Relaxed crystal structures

InCrBr7 (P63/mmc), relaxed in r2SCAN+U+rVV10:
{"group": "P6_3/mmc", "cell": {"a": 7.03, "c": 13.282}, "sites": [["In", "2c", "1/3", "2/3", 0.25], ["Cr", "2b", 0, 0, 0.25], ["Br", "2d", "1/3", "2/3", 0.75], ["Br", "12k", 0.1604, 0.3208, 0.1237]]}

InCrBr7 (P-1), relaxed in r2SCAN+U+rVV10:
{"group": "P-1", "cell": {"a": 6.552, "b": 6.551, "c": 15.71, "alpha": 87.24, "beta": 84.97, "gamma": 120.12}, "sites": [["In", "2i", 0.7395, 0.8928, 0.298], ["Cr", "2i", 0.071, 0.5588, 0.2999], ["Br", "2i", 1.0301, 0.8395, 0.3948], ["Br", "2i", 0.7291, 0.2143, 0.3949], ["Br", "2i", 0.3535, 0.5393, 0.3948], ["Br", "2i", 0.7984, 0.5917, 0.2038], ["Br", "2i", 1.1013, 0.2759, 0.2036], ["Br", "2i", 0.4185, 0.8959, 0.2035], ["Br", "2i", 0.1943, 0.0457, -0.0111]]}

InCrBr7 (P-1), relaxed in r2SCAN+U+rVV10:
{"group": "P-1", "cell": {"a": 6.35, "b": 15.995, "c": 6.578, "alpha": 108.89, "beta": 78.37, "gamma": 98.95}, "sites": [["Cr", "2i", 0.771, 0.0577, 0.0028], ["In", "2i", 0.8214, 0.2968, 0.0424], ["Br", "2i", 0.8685, 0.9735, 0.2284], ["Br", "2i", 0.4075, 0.0802, 0.2364], ["Br", "2i", 0.9298, 0.2009, 0.2532], ["Br", "2i", 0.7001, 0.1423, 0.7639], ["Br", "2i", 0.46, 0.3465, 0.2352], ["Br", "2i", 0.1127, 0.363, 0.8188], ["Br", "2i", 0.8367, 0.4581, 0.4472]]}

InCrBr7 (P-1), relaxed in r2SCAN+U+rVV10:
{"group": "P-1", "cell": {"a": 6.581, "b": 6.581, "c": 41.833, "alpha": 91.04, "beta": 87.84, "gamma": 119.98}, "sites": [["In", "2i", 0.2574, 0.3362, 0.1307], ["Cr", "2i", 0.5904, 0.0031, 0.1307], ["Br", "2i", 0.5743, 0.309, 0.1663], ["Br", "2i", 0.2747, 0.6883, 0.1661], ["Br", "2i", 0.8948, 0.0095, 0.1661], ["Br", "2i", 0.29, 0.0098, 0.0954], ["Br", "2i", 0.5948, 0.6888, 0.0953], ["Br", "2i", 0.9126, 0.3111, 0.0954], ["In", "2i", 0.8867, 0.668, 0.2788], ["Cr", "2i", 0.2202, 0.3346, 0.2784], ["Br", "2i", 0.2059, 0.6417, 0.314], ["Br", "2i", 0.9043, 0.0215, 0.314], ["Br", "2i", 0.5246, 0.34, 0.314], ["Br", "2i", 0.923, 0.3446, 0.243], ["Br", "2i", 0.219, 0.0192, 0.243], ["Br", "2i", 0.5443, 0.6406, 0.243], ["In", "2i", 0.5177, 0.0005, 0.4265], ["Cr", "2i", 0.8511, 0.6671, 0.4263], ["Br", "2i", 0.8349, 0.973, 0.4619], ["Br", "2i", 0.5363, 0.3532, 0.4619], ["Br", "2i", 0.1563, 0.6744, 0.4619], ["Br", "2i", 0.5534, 0.6761, 0.3908], ["Br", "2i", 0.8509, 0.3522, 0.3909], ["Br", "2i", 0.1747, 0.9736, 0.3909], ["Br", "2i", 0.0714, 0.0037, 0.0247], ["Br", "2i", 0.3945, 0.6681, 0.0266], ["Br", "2i", 0.7305, 0.3363, 0.0242]]}

InCrBr7 (P-1), relaxed in r2SCAN+U+rVV10:
{"group": "P-1", "cell": {"a": 6.538, "b": 11.426, "c": 28.614, "alpha": 92.98, "beta": 93.43, "gamma": 90.44}, "sites": [["In", "2i", 0.4118, 0.293, 0.1746], ["In", "2i", -0.0871, 0.793, 0.1758], ["Cr", "2i", -0.0894, 0.1254, 0.1754], ["Cr", "2i", 0.4112, 0.6254, 0.1747], ["Br", "2i", 0.765, 0.2866, 0.2269], ["Br", "2i", 0.2682, 0.7854, 0.2272], ["Br", "2i", 0.7732, -0.0247, 0.2275], ["Br", "2i", 0.273, 0.4752, 0.2264], ["Br", "2i", 0.236, 0.1371, 0.2274], ["Br", "2i", 0.7368, 0.6345, 0.2268], ["Br", "2i", 0.5862, 0.1219, 0.1231], ["Br", "2i", 0.087, 0.6249, 0.1227], ["Br", "2i", 0.0477, -0.0376, 0.1239], ["Br", "2i", 0.5437, 0.4623, 0.1218], ["Br", "2i", 0.0574, 0.2712, 0.1229], ["Br", "2i", 0.5611, 0.7715, 0.1228], ["In", "2i", -0.0288, 0.487, 0.3921], ["In", "2i", 0.4716, -0.013, 0.3921], ["Cr", "2i", 0.4699, 0.3195, 0.3919], ["Cr", "2i", -0.0298, 0.8194, 0.3919], ["Br", "2i", 0.325, 0.4794, 0.4441], ["Br", "2i", 0.8253, 0.9795, 0.4441], ["Br", "2i", 0.3334, 0.1692, 0.444], ["Br", "2i", 0.8335, 0.6693, 0.444], ["Br", "2i", 0.7947, 0.3307, 0.4442], ["Br", "2i", 0.295, 0.8306, 0.4442], ["Br", "2i", 0.1441, 0.3172, 0.3399], ["Br", "2i", 0.6445, 0.817, 0.3399], ["Br", "2i", 0.6066, 0.1561, 0.3399], ["Br", "2i", 0.1066, 0.6559, 0.3399], ["Br", "2i", 0.6183, 0.4658, 0.3397], ["Br", "2i", 0.1188, 0.9657, 0.3397], ["Br", "2i", 0.9112, 0.0898, 0.0033], ["Br", "2i", 0.0926, 0.4119, 0.0035], ["Br", "2i", 0.6592, 0.3017, 0.0061], ["Br", "2i", 0.3441, 0.1998, 0.0065]]}

InCrBr7 (P-1), relaxed in r2SCAN+U+rVV10:
{"group": "P-1", "cell": {"a": 6.496, "b": 7.275, "c": 24.77, "alpha": 90.3, "beta": 91.95, "gamma": 115.82}, "sites": [["In", "2i", 0.117, 0.8121, 0.2148], ["In", "2i", 0.3544, 0.111, 0.8653], ["Cr", "2i", 0.058, 0.6561, 0.3607], ["Cr", "2i", 0.4706, 0.4213, 0.5705], ["Br", "1a", 0, 0, 0], ["Br", "1e", 0.5, 0.5, 0], ["Br", "2i", 0.045, 0.7994, 0.9203], ["Br", "2i", 0.1002, 0.9546, 0.7725], ["Br", "2i", 0.1405, 0.3465, 0.8767], ["Br", "2i", 0.1596, 0.1377, 0.619], ["Br", "2i", 0.1769, 0.4889, 0.7256], ["Br", "2i", 0.2502, 0.6254, 0.59], ["Br", "2i", 0.2507, 0.2875, 0.4824], ["Br", "2i", 0.271, 0.442, 0.3463], ["Br", "2i", 0.3155, 0.7922, 0.4439], ["Br", "2i", 0.3366, 0.5865, 0.1927], ["Br", "2i", 0.3461, 0.9509, 0.3093], ["Br", "2i", 0.3791, 0.7524, 0.0441], ["Br", "2i", 0.428, 0.1165, 0.1574]]}
